Relaxed crystal structures

FeCoGa2 (P4/mmm), relaxed in r2SCAN:
{"group": "P4/mmm", "cell": {"a": 4.188, "c": 2.751}, "sites": [["Fe", "1a", 0, 0, 0], ["Co", "1c", 0.5, 0.5, 0], ["Ga", "2e", 0, 0.5, 0.5]]}

FePd2Cd (P4/mmm), relaxed in r2SCAN:
{"group": "P4/mmm", "cell": {"a": 4.545, "c": 3.005}, "sites": [["Fe", "1a", 0, 0, 0], ["Cd", "1c", 0.5, 0.5, 0], ["Pd", "2e", 0, 0.5, 0.5]]}

NaFePd2 (P4/mmm), relaxed in r2SCAN:
{"group": "P4/mmm", "cell": {"a": 4.563, "c": 2.894}, "sites": [["Fe", "1a", 0, 0, 0], ["Na", "1c", 0.5, 0.5, 0], ["Pd", "2e", 0, 0.5, 0.5]]}

FePdAu2 (P4/mmm), relaxed in r2SCAN:
{"group": "P4/mmm", "cell": {"a": 3.942, "c": 4.053}, "sites": [["Fe", "1a", 0, 0, 0], ["Pd", "1c", 0.5, 0.5, 0], ["Au", "2e", 0, 0.5, 0.5]]}

FePd2Ag (P4/mmm), relaxed in r2SCAN:
{"group": "P4/mmm", "cell": {"a": 4.061, "c": 3.633}, "sites": [["Fe", "1a", 0, 0, 0], ["Ag", "1c", 0.5, 0.5, 0], ["Pd", "2e", 0, 0.5, 0.5]]}

Rh2FeIn (P4/mmm), relaxed in r2SCAN:
{"group": "P4/mmm", "cell": {"a": 4.349, "c": 3.15}, "sites": [["Fe", "1a", 0, 0, 0], ["In", "1c", 0.5, 0.5, 0], ["Rh", "2e", 0, 0.5, 0.5]]}
